Computed properties of ZrTl6 (Fm-3m)

ZrTl6 was modelled from ZrIn6 (Fm-3m; itself a constructed crystal) by replacing In by Tl.

r2SCAN: meta-GGA DFT (our DFT code), gave the structure
HSE06: hybrid DFT (our DFT code), relaxed for itself
PBEsol: plane-wave DFT (VASP), relaxed for itself
PET-MAD-S 1.6: machine-learned potential, relaxed for itself

Computing times, on virtual CPUs of a shared AMD EPYC server
Method | k-points | One run
r2SCAN (our DFT code) | 7×7×7 | 34 s on 1 CPU
r2SCAN (VASP) | 7×7×7 | not given
PBEsol (VASP) | 7×7×7 | not given
MS2 (VASP) | 7×7×7 | not given
OFR2 (VASP) | 7×7×7 | not given
HSE06 (our DFT code) | 6×6×6 | 43 s on 6 CPUs
PET-MAD-S 1.6 | n/a | under 1 s on 1 CPU
One run is the wall time to compute the 7-atom cell from scratch, at fixed geometry with those k-points, plus any analysis of its bands, orbitals and charges, which differs between methods.

r2SCAN: This metal's shear constants change too much with the k-mesh or smearing to give. HSE06 tends to make a metal's bands too wide and its moments too large, so a GGA is often nearer to measurement. The density of states is a broadened average over interpolated bands, and can be 20% or more from the value at the Fermi level itself.

Property | Method and value
Formation energy (eV/atom) | r2SCAN gives 0.071, HSE06 gives 0.087, PBEsol gives 0.058, PET-MAD-S 1.6 gives 0.032
Volume per atom (Å³) | r2SCAN gives 28.16, HSE06 gives 28.17, PBEsol gives 27.18, PET-MAD-S 1.6 gives 27.71
Bulk modulus (GPa) | r2SCAN gives 48, HSE06 gives 46, PBEsol gives 52, PET-MAD-S 1.6 gives 47
Density of states at E_F (states/eV per atom) | r2SCAN gives 0.48, HSE06 gives 0.50, PBEsol gives 0.48
Highest phonon at Γ (cm⁻¹) | HSE06 gives 126, PBEsol gives 130, PET-MAD-S 1.6 gives 147

It has no band gap in r2SCAN, and the states at the Fermi level are mainly Tl p and Zr d. It has none in HSE06 either. With 9×9×9 k-points in place of 7×7×7, r2SCAN gives a density of states at E_F of 0.52 states/eV per atom.

At 0 K, PBEsol finds a vibration that is very soft or unstable. In r2SCAN it is unstable against its elements.

The crystal is cubic (Fm-3m). Its primitive cell in POSCAR format:
ZrTl6
1.0
0 4.6195 4.6195
4.6195 0 4.6195
4.6195 4.6195 0
Zr Tl
1 6
Direct
0 0 0
0.5 0 0
0.5 0 0.5
0 0.5 0.5
0 0.5 0
0.5 0.5 0
0 0 0.5